Relaxed structures: Cmcm AgCuS(010) on Fd-3m Si(110)

2 cells of AgCuS(010) on 3 of Si(110), with [100] along [1-10]; the film is strained by +0.4% and −2.4% in the plane and +1.6% along its normal. The learned potential PET-MAD placed the film on the substrate, for up to three pairs of terminations. DFT then relaxed up to 6 Å on each side of the interface, with the rest of the substrate held and the rest of the film rigid, and the same atoms of each slab alone.

The strained slab of Cmcm AgCuS(010) alone (28 Ag, 28 Cu and 28 S atoms), relaxed in r2SCAN+rVV10:
84
Lattice="3.8403 0 0 0 16.293 0 0 0 38.4" pbc="T T F"
S 1.476 6.003 7.64
S 1.465 14.146 7.637
Cu 3.404 6.173 8.702
Cu 3.393 14.316 8.7
Ag 1.48 0.016 8.771
Ag 1.504 8.167 8.772
Ag 1.48 4.171 9.23
Ag 1.492 12.311 9.222
S 1.534 2.008 10.258
S 1.592 10.154 10.261
Cu 3.461 0.863 10.556
Cu 3.522 9.01 10.571
S 3.286 6.689 11.007
S 3.301 14.833 11.006
Ag 3.333 4.401 11.98
Ag 3.298 12.555 11.998
Cu 1.363 6.566 12.101
Cu 1.378 14.707 12.102
Cu 1.323 2.292 12.505
Cu 1.309 10.437 12.499
Ag 3.276 0.213 13.136
Ag 3.262 8.36 13.141
S 3.27 2.61 13.712
S 3.27 10.756 13.712
S 1.35 6.683 14.393
S 1.35 14.83 14.393
Cu 3.271 6.682 15.547
Cu 3.271 14.828 15.547
Ag 1.349 4.641 15.749
Ag 1.349 12.787 15.749
Ag 1.351 0.573 15.761
Ag 1.351 8.719 15.761
Cu 3.271 2.609 15.969
Cu 3.271 10.755 15.969
S 1.35 2.61 17.123
S 1.35 10.756 17.123
S 3.27 6.683 17.805
S 3.27 14.83 17.805
Cu 1.351 6.682 18.959
Cu 1.351 14.828 18.959
Ag 3.272 0.573 19.172
Ag 3.269 4.641 19.161
Ag 3.272 8.719 19.172
Ag 3.269 12.787 19.161
Cu 1.351 2.609 19.381
Cu 1.351 10.755 19.381
S 3.27 2.61 20.535
S 3.27 10.756 20.535
S 1.35 6.683 21.217
S 1.35 14.83 21.217
Cu 3.271 6.682 22.371
Cu 3.271 14.828 22.371
Ag 1.351 0.573 22.584
Ag 1.349 4.641 22.573
Ag 1.351 8.719 22.584
Ag 1.349 12.787 22.573
Cu 3.271 2.609 22.792
Cu 3.271 10.755 22.792
S 1.35 2.61 23.947
S 1.35 10.756 23.947
S 3.27 6.683 24.628
S 3.27 14.83 24.628
Cu 1.349 6.678 25.796
Cu 1.349 14.824 25.796
Ag 3.272 0.599 25.944
Ag 3.271 4.611 25.928
Ag 3.272 8.745 25.944
Ag 3.271 12.758 25.928
Cu 1.354 2.604 26.204
Cu 1.354 10.751 26.204
S 3.274 2.61 27.35
S 3.274 10.756 27.35
S 1.356 6.681 28.091
S 1.356 14.828 28.091
Cu 3.277 6.66 28.941
Cu 3.277 14.807 28.941
Ag 1.357 0.618 29.392
Ag 1.356 4.586 29.388
Ag 1.357 8.764 29.392
Ag 1.356 12.733 29.388
Cu 3.28 2.602 29.671
Cu 3.28 10.748 29.671
S 1.359 2.604 30.795
S 1.359 10.75 30.795
